Relaxed structures from a DFT study of P on Se's site in free-standing monolayer 1T-ZrSe2

They can include metastable forms and reference structures, such as a clean host or a free molecule. Learned potentials proposed many of the starting structures, and made any amorphous part.

A slab (PSe71Zr36, charge -1), relaxed in HSE06:
108
Lattice="22.7534 0 0 -11.3767 19.705 0 0 0 19" pbc="T T F"
Se 9.472 1.089 7.936
Se 13.269 1.089 7.919
Se 17.07 1.083 7.919
Se 20.849 1.084 7.945
Se 0.005 4.391 7.946
Se 3.774 4.36 7.939
Se 7.58 4.372 7.93
Se 11.371 4.374 7.921
Se 15.169 4.375 7.906
Se 18.988 4.364 7.917
Se -1.884 7.664 7.92
Se 1.889 7.661 7.926
Se 5.686 7.659 7.919
Se 9.477 7.662 7.917
Se 13.27 7.664 7.91
Se 17.068 7.665 7.906
Se 0 10.947 7.921
Se 3.789 10.946 7.916
Se 7.583 10.948 7.918
Se -3.789 10.953 7.919
Se 11.377 10.95 7.916
Se 15.17 10.954 7.921
Se -5.688 14.242 7.936
Se -1.9 14.236 7.927
Se 1.895 14.232 7.917
Se 5.688 14.235 7.916
Se 9.482 14.234 7.919
Se 13.277 14.238 7.929
Se -3.799 17.519 7.948
Se -0.006 17.517 7.927
Se 3.793 17.515 7.921
Se 7.583 17.522 7.926
Se 11.383 17.538 7.938
Se 1.916 1.083 7.961
Se 5.683 1.084 7.954
Se -7.577 17.526 7.954
Zr 3.774 0.009 9.537
Zr 7.576 0.007 9.518
Zr 11.377 0.004 9.491
Zr 15.179 0.006 9.485
Zr 18.98 0.011 9.504
Zr 5.647 3.285 9.488
Zr 9.468 3.283 9.49
Zr 13.282 3.282 9.474
Zr 17.102 3.287 9.453
Zr -3.774 6.533 9.454
Zr 0.001 6.549 9.505
Zr 3.776 6.534 9.471
Zr 7.576 6.563 9.477
Zr 11.377 6.565 9.473
Zr 15.178 6.564 9.459
Zr -5.682 9.845 9.473
Zr -1.898 9.841 9.486
Zr 1.898 9.842 9.487
Zr 5.682 9.845 9.477
Zr 9.477 9.854 9.475
Zr 13.276 9.855 9.473
Zr -7.589 13.148 9.491
Zr -3.796 13.135 9.492
Zr 0 13.132 9.48
Zr 3.796 13.135 9.478
Zr 7.59 13.148 9.477
Zr 11.376 13.148 9.476
Zr -5.7 16.425 9.518
Zr -1.9 16.423 9.495
Zr 1.9 16.423 9.479
Zr 5.699 16.425 9.488
Zr 9.503 16.456 9.471
Zr 13.249 16.454 9.487
Zr 0 0.1 9.585
Zr -1.815 3.237 9.574
Zr 1.813 3.238 9.584
P -0.004 2.191 10.978
Se 11.384 2.194 11.044
Se 15.172 2.197 11.029
Se 5.686 5.479 11.048
Se 9.481 5.48 11.043
Se 13.279 5.477 11.031
Se 17.067 5.472 11.025
Se -3.797 8.752 11.03
Se 3.797 8.758 11.037
Se 7.585 8.758 11.039
Se 11.378 8.757 11.035
Se 15.169 8.751 11.03
Se -5.689 12.034 11.044
Se -1.894 12.042 11.044
Se 1.898 12.045 11.04
Se 5.689 12.041 11.036
Se 9.481 12.042 11.038
Se 13.267 12.037 11.042
Se 0.006 15.323 11.043
Se 3.79 15.322 11.04
Se 7.586 15.321 11.038
Se 11.371 15.325 11.048
Se 1.898 18.608 11.044
Se 3.813 2.189 11.094
Se 7.589 2.2 11.059
Se 18.934 2.185 11.066
Se -1.907 5.5 11.066
Se 1.9 5.502 11.076
Se 0 8.771 11.051
Se -7.591 15.317 11.059
Se -3.785 15.318 11.061
Se -9.469 18.592 11.094
Se -5.676 18.603 11.084
Se -1.886 18.608 11.06
Se 5.676 18.604 11.05
Se 9.457 18.592 11.076

A slab (PSe71Zr36, charge -2, net moment 1 μB), relaxed in r2SCAN+rVV10:
108
Lattice="22.7573 0 0 -11.3786 19.7084 0 0 0 19" pbc="T T F"
Se 5.686 1.086 7.946
Se 9.477 1.086 7.938
Se 13.275 1.085 7.929
Se 17.069 1.085 7.938
Se 3.77 4.367 7.942
Se 7.581 4.373 7.919
Se 11.376 4.372 7.917
Se 15.174 4.375 7.911
Se 18.99 4.367 7.936
Se -1.886 7.668 7.94
Se 1.888 7.668 7.938
Se 5.678 7.665 7.921
Se 9.479 7.664 7.901
Se 13.275 7.666 7.904
Se 17.077 7.666 7.913
Se -3.784 10.954 7.928
Se -0.001 10.953 7.946
Se 3.785 10.953 7.926
Se 7.577 10.954 7.917
Se 11.378 10.955 7.899
Se 15.177 10.957 7.918
Se -5.683 14.242 7.937
Se -1.894 14.237 7.942
Se 1.892 14.237 7.943
Se 5.682 14.24 7.927
Se 9.477 14.242 7.918
Se 13.28 14.242 7.917
Se -7.576 17.527 7.943
Se -0.002 17.516 7.94
Se 3.791 17.519 7.945
Se 7.577 17.527 7.934
Se 11.38 17.545 7.938
Se 1.911 1.088 7.962
Se 20.849 1.089 7.956
Se 0.002 4.394 7.958
Se -3.793 17.52 7.952
Zr 3.774 0.01 9.529
Zr 7.578 0.006 9.519
Zr 11.379 0.003 9.506
Zr 15.181 0.005 9.51
Zr 18.985 0.003 9.521
Zr 5.649 3.288 9.486
Zr 9.47 3.284 9.489
Zr 13.285 3.284 9.482
Zr 17.107 3.283 9.475
Zr 3.777 6.54 9.486
Zr 18.978 6.539 9.48
Zr -0.002 6.561 9.525
Zr 7.578 6.566 9.471
Zr 11.378 6.568 9.467
Zr 15.18 6.564 9.468
Zr -5.685 9.848 9.484
Zr -1.899 9.848 9.511
Zr 1.901 9.847 9.511
Zr 5.686 9.848 9.486
Zr 9.478 9.857 9.468
Zr 13.277 9.856 9.468
Zr -7.589 13.148 9.489
Zr -3.796 13.139 9.507
Zr 0.002 13.135 9.51
Zr 3.797 13.137 9.504
Zr 7.589 13.15 9.485
Zr 11.377 13.144 9.472
Zr -5.698 16.428 9.518
Zr -1.898 16.424 9.514
Zr 1.901 16.425 9.508
Zr 5.698 16.424 9.513
Zr 9.506 16.452 9.476
Zr 13.254 16.451 9.482
Zr 0.001 0.094 9.593
Zr -1.819 3.242 9.593
Zr 1.815 3.246 9.597
P 0.001 2.187 10.994
Se 9.485 5.482 11.041
Se 13.276 5.48 11.041
Se 17.064 5.475 11.045
Se 7.593 8.757 11.048
Se 11.381 8.756 11.031
Se 15.165 8.755 11.044
Se 9.488 12.039 11.046
Se 13.27 12.037 11.041
Se 3.821 2.183 11.101
Se 7.591 2.2 11.06
Se 11.382 2.199 11.059
Se 15.172 2.2 11.051
Se 18.936 2.183 11.092
Se -1.905 5.5 11.093
Se 1.905 5.499 11.094
Se 5.695 5.478 11.056
Se -3.803 8.754 11.054
Se 0.001 8.769 11.085
Se 3.805 8.756 11.057
Se -5.696 12.037 11.06
Se -1.897 12.042 11.073
Se 1.901 12.044 11.078
Se 5.699 12.038 11.055
Se -7.593 15.319 11.06
Se -3.791 15.321 11.082
Se 0.004 15.326 11.075
Se 3.793 15.323 11.078
Se 7.595 15.319 11.054
Se 11.377 15.325 11.055
Se -9.467 18.593 11.097
Se -5.679 18.606 11.085
Se -1.891 18.614 11.079
Se 1.896 18.615 11.071
Se 5.68 18.607 11.08
Se 9.464 18.592 11.09

A slab (PSe71Zr36, charge +2, net moment 1 μB), relaxed in HSE06:
108
Lattice="22.7534 0 0 -11.3767 19.705 0 0 0 19" pbc="T T F"
Se 4.002 4.506 7.823
Se 11.372 17.273 7.824
Se 20.821 1.004 7.857
Se 17.016 1.12 7.916
Se 18.887 4.422 7.853
Se 0.061 4.457 7.859
Se -1.942 7.693 7.917
Se 1.939 7.71 7.895
Se 5.781 7.706 7.938
Se -0.024 10.971 7.9
Se 3.822 10.958 7.912
Se 9.49 14.129 7.936
Se -1.934 14.248 7.929
Se 1.872 14.246 7.897
Se 5.694 14.2 7.912
Se -0.033 17.54 7.929
Se 3.759 17.525 7.899
Se 7.565 17.455 7.894
Se 5.601 1.099 8.016
Se 9.455 1.129 7.977
Se 13.247 1.126 7.966
Se 7.642 4.406 8.001
Se 11.397 4.393 8.024
Se 15.176 4.39 8.015
Se 9.527 7.659 8.027
Se 13.294 7.65 8.048
Se 17.059 7.651 8.015
Se 7.629 10.921 7.962
Se 11.403 10.908 8.027
Se 15.167 10.922 8.023
Se -3.832 10.954 7.966
Se -5.73 14.236 7.977
Se 13.278 14.169 8.001
Se -3.835 17.541 7.951
Se -7.631 17.588 8.016
Se 1.646 1.24 8.251
Zr 20.75 3.346 9.211
Zr 2.155 3.704 9.382
Zr -0.016 6.662 9.41
Zr 1.886 9.911 9.437
Zr 5.632 16.4 9.435
Zr 11.142 19.273 9.382
Zr 7.496 19.672 9.408
Zr 7.593 0.014 9.508
Zr 11.368 -0.002 9.515
Zr 3.904 6.752 9.475
Zr -1.897 9.894 9.487
Zr 5.719 9.906 9.518
Zr -3.795 13.145 9.515
Zr 7.554 13.083 9.517
Zr -0.018 13.166 9.47
Zr 3.762 13.154 9.451
Zr 9.378 16.233 9.474
Zr -5.696 16.406 9.508
Zr -1.919 16.434 9.493
Zr 1.862 16.422 9.47
Zr 3.756 19.685 9.486
Zr 5.763 3.318 9.555
Zr 9.504 3.296 9.584
Zr 13.263 3.283 9.58
Zr 17.023 3.265 9.56
Zr -3.797 6.614 9.56
Zr 7.642 6.588 9.592
Zr 11.406 6.568 9.616
Zr 15.183 6.56 9.617
Zr 9.508 9.837 9.599
Zr 13.288 9.827 9.615
Zr -5.693 9.862 9.58
Zr 11.389 13.078 9.591
Zr 15.17 13.111 9.583
Zr 13.28 16.34 9.555
Zr -7.546 19.681 9.679
P 0.468 1.92 10.155
Se 19.098 2.186 10.949
Se -1.825 5.356 10.949
Se 1.914 5.608 11.047
Se 0.012 8.781 11.022
Se 1.882 12.062 11.027
Se -0.016 15.336 11.045
Se 3.768 15.328 11.026
Se 9.372 18.527 11.047
Se 5.674 18.588 11.021
Se 15.202 2.148 11.104
Se 7.58 2.185 11.116
Se 11.387 2.163 11.126
Se 3.755 2.314 11.057
Se 17.121 5.441 11.121
Se 5.681 5.528 11.085
Se -3.741 8.75 11.104
Se 3.78 8.821 11.063
Se 7.569 8.785 11.125
Se -5.661 12.046 11.125
Se 9.45 12.042 11.124
Se -1.89 12.061 11.061
Se 5.651 12.064 11.075
Se -7.583 15.332 11.116
Se -3.808 15.349 11.073
Se 7.524 15.305 11.062
Se 11.325 15.306 11.084
Se -9.608 18.58 11.057
Se -5.694 18.613 11.141
Se -1.924 18.613 11.073
Se 1.884 18.596 11.06
Se 13.295 5.449 11.168
Se 9.489 5.469 11.162
Se 11.386 8.752 11.177
Se 15.201 8.751 11.168
Se 13.281 12.037 11.161

A slab (PSe71Zr36, charge +1, net moment 2 μB), relaxed in HSE06:
108
Lattice="22.7534 0 0 -11.3767 19.705 0 0 0 19" pbc="T T F"
Se 1.914 1.086 7.938
Se 5.684 1.092 7.932
Se 9.477 1.093 7.922
Se 13.276 1.093 7.921
Se 17.07 1.092 7.931
Se 20.84 1.086 7.938
Se 0 4.401 7.942
Se 3.773 4.369 7.936
Se 7.578 4.376 7.923
Se 11.377 4.376 7.92
Se 15.175 4.377 7.923
Se 18.981 4.369 7.936
Se -1.89 7.661 7.937
Se 1.89 7.661 7.936
Se 5.682 7.659 7.924
Se 9.478 7.661 7.917
Se 13.276 7.662 7.918
Se 17.071 7.66 7.926
Se -3.788 10.945 7.926
Se -0.001 10.943 7.931
Se 3.788 10.945 7.924
Se 7.581 10.948 7.919
Se 11.377 10.949 7.916
Se 15.173 10.948 7.921
Se -5.687 14.234 7.923
Se -1.896 14.23 7.923
Se 1.896 14.23 7.922
Se 5.687 14.234 7.921
Se 9.481 14.237 7.92
Se 13.273 14.237 7.921
Se -7.583 17.522 7.931
Se -3.795 17.517 7.927
Se 0 17.516 7.921
Se 3.795 17.517 7.925
Se 7.583 17.522 7.93
Se 11.377 17.538 7.931
Zr 3.777 0.008 9.512
Zr 7.577 0.005 9.494
Zr 11.377 0.003 9.484
Zr 15.177 0.005 9.493
Zr 18.976 0.009 9.51
Zr 5.654 3.285 9.485
Zr 9.471 3.283 9.483
Zr 13.282 3.283 9.483
Zr 17.099 3.285 9.485
Zr -3.776 6.538 9.488
Zr 3.776 6.539 9.487
Zr 0 6.551 9.517
Zr 7.576 6.564 9.48
Zr 11.377 6.566 9.477
Zr 15.177 6.564 9.482
Zr -5.683 9.845 9.487
Zr -1.897 9.843 9.5
Zr 1.897 9.843 9.499
Zr 5.683 9.845 9.485
Zr 9.478 9.854 9.476
Zr 13.275 9.854 9.478
Zr -7.588 13.145 9.484
Zr -3.795 13.135 9.488
Zr 0 13.133 9.487
Zr 3.795 13.135 9.486
Zr 7.588 13.146 9.482
Zr 11.377 13.146 9.477
Zr -5.697 16.425 9.495
Zr -1.899 16.422 9.485
Zr 1.899 16.423 9.484
Zr 5.697 16.425 9.493
Zr -9.499 16.45 9.482
Zr 9.498 16.451 9.481
Zr 0 0.088 9.562
Zr -1.82 3.24 9.566
Zr 1.82 3.241 9.566
P 0 2.188 10.964
Se 7.587 2.193 11.05
Se 11.377 2.19 11.046
Se 15.167 2.192 11.049
Se 9.481 5.475 11.045
Se 13.272 5.475 11.045
Se 7.587 8.757 11.045
Se 11.376 8.758 11.041
Se 15.166 8.757 11.046
Se -5.69 12.042 11.048
Se 5.69 12.042 11.046
Se 9.482 12.042 11.043
Se 13.27 12.042 11.044
Se -7.587 15.323 11.049
Se 0 15.327 11.048
Se 3.79 15.324 11.049
Se 7.587 15.323 11.047
Se 11.376 15.326 11.05
Se -1.892 18.61 11.05
Se 1.892 18.609 11.049
Se 3.809 2.182 11.081
Se 18.945 2.181 11.081
Se -1.898 5.49 11.084
Se 1.899 5.49 11.084
Se 5.689 5.473 11.054
Se 17.064 5.473 11.055
Se -3.797 8.758 11.054
Se 0 8.77 11.067
Se 3.797 8.758 11.052
Se -1.897 12.047 11.054
Se 1.898 12.047 11.053
Se -3.789 15.324 11.051
Se -9.467 18.599 11.079
Se -5.678 18.604 11.062
Se 5.678 18.604 11.06
Se 9.466 18.599 11.078

A slab (PSe71Zr36, charge +1), relaxed in HSE06:
108
Lattice="22.7534 0 0 -11.3767 19.705 0 0 0 19" pbc="T T F"
Se 20.805 0.916 7.846
Se 18.985 4.365 7.799
Se 13.244 1.098 7.926
Se 17.028 1.076 7.876
Se 15.187 4.371 7.915
Se 0.13 4.512 7.851
Se 3.933 4.469 7.948
Se -1.898 7.704 7.878
Se 1.966 7.716 7.93
Se 17.082 7.652 7.916
Se -3.81 10.97 7.926
Se -0.007 10.974 7.906
Se 3.823 10.96 7.937
Se 1.878 14.242 7.911
Se 5.693 14.198 7.936
Se -1.927 14.254 7.93
Se 11.369 17.348 7.943
Se 7.573 17.429 7.928
Se -0.035 17.532 7.93
Se 3.765 17.508 7.905
Se 9.431 1.112 7.972
Se 7.605 4.397 8.015
Se 11.386 4.381 7.966
Se 5.754 7.696 7.967
Se 9.502 7.663 7.996
Se 13.284 7.657 7.958
Se 7.615 10.929 7.969
Se 11.388 10.928 7.995
Se 15.172 10.938 7.966
Se 9.485 14.157 7.964
Se 13.269 14.204 8.012
Se -5.727 14.266 7.971
Se -3.848 17.548 7.98
Se 5.56 1.092 8.09
Se -7.645 17.629 8.089
Se 1.592 1.272 8.439
Zr -1.835 3.248 9.234
Zr 17.096 3.269 9.437
Zr -3.763 6.55 9.438
Zr -0.014 6.646 9.417
Zr 7.51 19.679 9.414
Zr 7.581 0.024 9.546
Zr 11.371 0.006 9.502
Zr 9.492 3.294 9.55
Zr 13.283 3.281 9.502
Zr 15.207 6.546 9.485
Zr 11.416 6.56 9.539
Zr 3.894 6.735 9.532
Zr -5.681 9.846 9.503
Zr 13.3 9.823 9.538
Zr -1.903 9.876 9.474
Zr 1.88 9.907 9.463
Zr 5.718 9.899 9.535
Zr -3.8 13.138 9.502
Zr 7.559 13.088 9.534
Zr 15.166 13.123 9.549
Zr -0.022 13.164 9.476
Zr 3.764 13.153 9.475
Zr 9.387 16.25 9.528
Zr -5.711 16.411 9.546
Zr -1.927 16.439 9.499
Zr 1.861 16.426 9.476
Zr 5.633 16.407 9.462
Zr 3.768 19.7 9.473
Zr 5.72 3.312 9.621
Zr 2.078 3.684 9.565
Zr 7.641 6.576 9.587
Zr 9.513 9.834 9.575
Zr 11.398 13.084 9.585
Zr 13.264 16.381 9.617
Zr 11.119 19.349 9.558
Zr -7.571 19.697 9.806
P 0.361 1.979 10.367
Se 19.092 2.198 10.928
Se -1.839 5.355 10.928
Se 15.229 2.184 11.024
Se 17.127 5.437 11.013
Se -3.757 8.708 11.025
Se -0.006 8.797 11.027
Se -1.903 12.055 11.049
Se 1.876 12.07 11.044
Se -0.018 15.337 11.049
Se 3.759 15.33 11.044
Se 1.882 18.609 11.049
Se 5.652 18.596 11.025
Se 7.626 2.193 11.134
Se 11.415 2.182 11.079
Se 5.703 5.547 11.129
Se 9.52 5.473 11.125
Se 13.322 5.456 11.073
Se 1.882 5.668 11.142
Se 11.412 8.738 11.116
Se 15.209 8.724 11.073
Se 3.784 8.835 11.096
Se 7.59 8.783 11.12
Se -5.664 12.013 11.079
Se 9.462 12.025 11.119
Se 13.293 12.008 11.124
Se 5.655 12.062 11.094
Se -7.568 15.289 11.133
Se -3.802 15.335 11.079
Se 7.515 15.296 11.094
Se 11.321 15.278 11.126
Se 9.307 18.527 11.138
Se -1.908 18.614 11.079
Se 3.818 2.319 11.178
Se -9.582 18.522 11.175
Se -5.672 18.601 11.201

A slab (PSe71Zr36, net moment 1 μB), relaxed in HSE06:
108
Lattice="22.7534 0 0 -11.3767 19.705 0 0 0 19" pbc="T T F"
Se 18.988 4.363 7.815
Se 20.795 0.918 7.857
Se 13.246 1.095 7.94
Se 17.025 1.071 7.896
Se 15.192 4.367 7.927
Se 0.122 4.521 7.856
Se 3.932 4.476 7.929
Se 17.087 7.649 7.927
Se -1.896 7.71 7.895
Se 1.963 7.732 7.937
Se 5.761 7.699 7.944
Se 7.619 10.927 7.944
Se -3.806 10.97 7.94
Se -0.003 10.978 7.933
Se 3.815 10.97 7.946
Se 1.879 14.241 7.94
Se 5.68 14.201 7.946
Se 9.486 14.152 7.944
Se -1.925 14.253 7.947
Se 11.362 17.346 7.93
Se 7.558 17.424 7.938
Se -0.033 17.53 7.947
Se 3.764 17.503 7.933
Se 9.437 1.109 7.97
Se 7.611 4.397 7.993
Se 11.393 4.378 7.963
Se 9.511 7.661 7.973
Se 13.292 7.652 7.954
Se 11.394 10.923 7.973
Se 15.178 10.934 7.963
Se 13.27 14.2 7.994
Se -5.722 14.263 7.97
Se -3.845 17.546 7.98
Se 5.562 1.094 8.072
Se -7.648 17.626 8.072
Se 1.595 1.268 8.415
Zr -1.828 3.245 9.254
Zr 0.004 6.656 9.432
Zr 7.511 19.657 9.433
Zr 7.573 0.033 9.536
Zr 11.369 0.008 9.514
Zr 9.484 3.305 9.539
Zr 13.282 3.282 9.51
Zr 17.102 3.262 9.456
Zr -3.754 6.548 9.456
Zr 15.206 6.547 9.493
Zr 11.407 6.568 9.53
Zr 3.905 6.761 9.531
Zr -5.682 9.847 9.51
Zr 9.494 9.845 9.547
Zr 13.288 9.827 9.53
Zr -1.895 9.878 9.495
Zr 1.902 9.912 9.498
Zr 5.723 9.913 9.534
Zr -3.803 13.139 9.514
Zr 3.78 13.144 9.515
Zr 7.55 13.077 9.535
Zr 15.152 13.124 9.539
Zr -0.014 13.163 9.501
Zr 9.37 16.227 9.532
Zr -5.723 16.414 9.536
Zr -1.93 16.44 9.51
Zr 1.866 16.42 9.501
Zr 5.64 16.386 9.499
Zr 3.771 19.691 9.495
Zr 5.713 3.332 9.594
Zr 2.083 3.696 9.555
Zr 7.629 6.598 9.558
Zr 11.373 13.083 9.558
Zr 13.244 16.376 9.595
Zr 11.113 19.338 9.556
Zr 3.795 -0.002 9.779
P 0.375 1.973 10.347
Se 19.093 2.197 10.942
Se -1.836 5.356 10.942
Se 15.225 2.189 11.039
Se 17.124 5.44 11.024
Se -3.764 8.71 11.039
Se 7.617 2.202 11.119
Se 11.405 2.19 11.081
Se 9.512 5.481 11.109
Se 13.315 5.461 11.073
Se 5.708 5.55 11.118
Se 1.888 5.67 11.144
Se 11.403 8.742 11.101
Se 15.201 8.727 11.073
Se -0.011 8.797 11.05
Se 3.782 8.841 11.119
Se 7.594 8.784 11.115
Se -5.674 12.017 11.081
Se 9.463 12.021 11.115
Se 13.283 12.011 11.109
Se -1.912 12.059 11.068
Se 1.867 12.075 11.079
Se 5.649 12.064 11.122
Se -7.579 15.291 11.12
Se -3.816 15.342 11.083
Se -0.03 15.343 11.07
Se 3.749 15.334 11.079
Se 7.507 15.293 11.12
Se 11.32 15.27 11.119
Se 9.306 18.519 11.145
Se -1.922 18.623 11.083
Se 1.873 18.615 11.068
Se 5.648 18.6 11.051
Se 3.821 2.321 11.161
Se -9.58 18.52 11.162
Se -5.683 18.608 11.185

A slab (PSe71Zr36, charge +2, net moment 1 μB), relaxed in rev-vdW-DF2:
108
Lattice="22.6628 0 0 -11.3314 19.6266 0 0 0 19" pbc="T T F"
Se 20.707 0.946 7.814
Se 18.862 4.375 7.815
Se 0.093 4.489 7.818
Se 13.195 1.111 7.924
Se 16.954 1.098 7.877
Se 15.123 4.363 7.95
Se 3.939 4.462 7.88
Se 17.003 7.619 7.95
Se -1.916 7.665 7.877
Se 1.951 7.686 7.902
Se 5.743 7.67 7.945
Se -3.807 10.915 7.924
Se -0.011 10.926 7.888
Se 3.812 10.915 7.922
Se 5.673 14.139 7.922
Se 9.449 14.09 7.945
Se -1.92 14.192 7.908
Se 1.872 14.184 7.892
Se 11.325 17.256 7.879
Se 3.752 17.444 7.888
Se 7.538 17.364 7.902
Se -3.823 17.472 7.939
Se -0.03 17.464 7.908
Se 5.564 1.096 8.021
Se 9.407 1.121 7.951
Se 7.591 4.386 7.993
Se 11.345 4.37 7.979
Se 9.477 7.632 7.999
Se 13.236 7.624 7.986
Se 7.591 10.883 7.96
Se 11.349 10.875 7.999
Se 15.108 10.888 7.979
Se 13.218 14.132 7.993
Se -5.71 14.191 7.952
Se -7.61 17.532 8.022
Se 1.612 1.252 8.347
Zr -1.872 3.259 9.216
Zr -0.015 6.623 9.415
Zr 7.476 19.6 9.414
Zr 7.555 0.02 9.523
Zr 11.326 0.004 9.505
Zr 13.224 3.27 9.547
Zr 17.011 3.252 9.508
Zr 2.089 3.667 9.501
Zr -3.753 6.538 9.509
Zr 3.875 6.707 9.519
Zr -5.662 9.809 9.546
Zr -1.893 9.841 9.483
Zr 1.874 9.868 9.466
Zr 5.695 9.859 9.546
Zr 7.53 13.036 9.546
Zr -3.783 13.087 9.505
Zr -0.021 13.112 9.478
Zr 3.748 13.101 9.481
Zr 9.348 16.19 9.518
Zr -5.683 16.346 9.523
Zr 5.61 16.34 9.466
Zr -1.918 16.372 9.496
Zr 1.853 16.36 9.478
Zr 11.086 19.257 9.497
Zr 3.751 19.616 9.483
Zr 5.704 3.3 9.594
Zr 9.455 3.281 9.573
Zr 11.367 6.536 9.583
Zr 15.141 6.524 9.554
Zr 7.608 6.551 9.598
Zr 9.475 9.794 9.599
Zr 13.243 9.786 9.583
Zr 11.35 13.033 9.598
Zr 15.106 13.069 9.573
Zr 13.212 16.307 9.594
Zr -7.527 19.61 9.725
P 0.36 1.974 10.322
Se 19.029 2.18 10.969
Se -1.817 5.326 10.968
Se 7.57 2.173 11.15
Se 11.356 2.16 11.126
Se 15.157 2.156 11.089
Se 3.782 2.293 11.149
Se 13.258 5.429 11.148
Se 17.058 5.416 11.098
Se 5.671 5.512 11.139
Se 1.878 5.617 11.137
Se -3.731 8.693 11.088
Se 15.148 8.701 11.148
Se -0.002 8.753 11.054
Se 3.764 8.788 11.119
Se -5.636 11.983 11.125
Se -1.891 12.008 11.078
Se 1.867 12.019 11.071
Se 5.63 12.015 11.126
Se 7.492 15.245 11.119
Se 11.282 15.232 11.139
Se -7.54 15.256 11.15
Se -3.788 15.278 11.094
Se -0.017 15.275 11.072
Se 3.745 15.271 11.071
Se -9.539 18.479 11.147
Se -1.906 18.539 11.094
Se 1.875 18.531 11.078
Se 5.638 18.522 11.054
Se 9.295 18.465 11.135
Se 9.469 5.447 11.172
Se 7.553 8.747 11.157
Se 11.359 8.707 11.177
Se 9.422 11.984 11.157
Se 13.237 11.974 11.172
Se -5.656 18.531 11.186

A slab (PSe71Zr36, charge +1), relaxed in rev-vdW-DF2:
108
Lattice="22.6628 0 0 -11.3314 19.6266 0 0 0 19" pbc="T T F"
Se 20.713 0.925 7.813
Se 18.907 4.348 7.783
Se 0.112 4.494 7.813
Se 9.392 1.115 7.949
Se 13.188 1.1 7.907
Se 16.95 1.085 7.853
Se 15.125 4.363 7.91
Se 3.936 4.451 7.899
Se 17.004 7.617 7.909
Se -1.908 7.675 7.851
Se 1.961 7.682 7.896
Se 5.736 7.669 7.946
Se -3.801 10.926 7.905
Se -0.009 10.926 7.875
Se 3.817 10.916 7.912
Se 5.675 14.135 7.913
Se 9.446 14.097 7.948
Se -5.712 14.207 7.948
Se -1.923 14.192 7.901
Se 1.869 14.186 7.881
Se 11.333 17.265 7.9
Se 3.753 17.443 7.876
Se 7.547 17.358 7.898
Se -3.828 17.475 7.949
Se -0.032 17.467 7.901
Se 7.584 4.386 7.994
Se 11.345 4.367 7.956
Se 9.465 7.632 7.99
Se 13.225 7.63 7.957
Se 7.592 10.882 7.956
Se 11.343 10.885 7.99
Se 15.11 10.889 7.955
Se 13.213 14.138 7.994
Se 5.544 1.085 8.054
Se -7.611 17.554 8.055
Se 1.618 1.246 8.398
Zr -1.854 3.251 9.256
Zr -0.004 6.618 9.394
Zr 1.863 9.876 9.449
Zr 7.487 19.593 9.395
Zr 7.556 0.028 9.539
Zr 11.335 0.004 9.5
Zr 15.089 0 9.473
Zr 13.215 3.272 9.514
Zr 17.021 3.251 9.451
Zr 2.067 3.672 9.521
Zr -3.747 6.532 9.45
Zr 15.158 6.514 9.508
Zr 3.879 6.711 9.524
Zr -5.67 9.817 9.513
Zr -1.899 9.83 9.471
Zr 5.693 9.857 9.541
Zr 7.53 13.04 9.542
Zr -3.779 13.079 9.499
Zr -0.023 13.118 9.465
Zr 3.752 13.099 9.469
Zr 9.348 16.184 9.526
Zr -5.691 16.34 9.539
Zr 5.599 16.346 9.451
Zr -1.93 16.379 9.489
Zr 1.848 16.358 9.466
Zr 11.073 19.273 9.524
Zr 5.683 3.301 9.612
Zr 9.443 3.277 9.557
Zr 7.619 6.546 9.597
Zr 11.375 6.537 9.558
Zr 9.47 9.798 9.591
Zr 13.246 9.779 9.557
Zr 11.36 13.027 9.597
Zr 15.103 13.082 9.556
Zr 13.2 16.327 9.613
Zr -7.525 19.609 9.79
P 0.354 1.977 10.354
Se 19.013 2.185 10.956
Se -1.828 5.339 10.955
Se -0.002 8.76 11.037
Se 5.632 18.519 11.038
Se 11.369 2.169 11.106
Se 15.172 2.168 11.054
Se 13.264 5.429 11.112
Se 17.056 5.418 11.051
Se 5.669 5.518 11.145
Se 1.86 5.635 11.143
Se -3.734 8.674 11.053
Se 15.151 8.696 11.112
Se 3.764 8.794 11.112
Se -5.637 11.967 11.105
Se -1.894 12.01 11.066
Se 1.866 12.017 11.056
Se 5.624 12.018 11.118
Se 7.486 15.241 11.114
Se 11.276 15.229 11.147
Se -3.781 15.277 11.093
Se -0.013 15.272 11.061
Se 3.745 15.272 11.057
Se -1.901 18.534 11.094
Se 1.872 18.533 11.067
Se 9.269 18.469 11.146
Se 7.592 2.178 11.154
Se 3.794 2.312 11.18
Se 9.473 5.448 11.159
Se 11.368 8.702 11.155
Se 7.555 8.75 11.151
Se 9.42 11.98 11.151
Se 13.239 11.97 11.159
Se -7.533 15.234 11.153
Se -9.546 18.455 11.182
Se -5.645 18.524 11.217
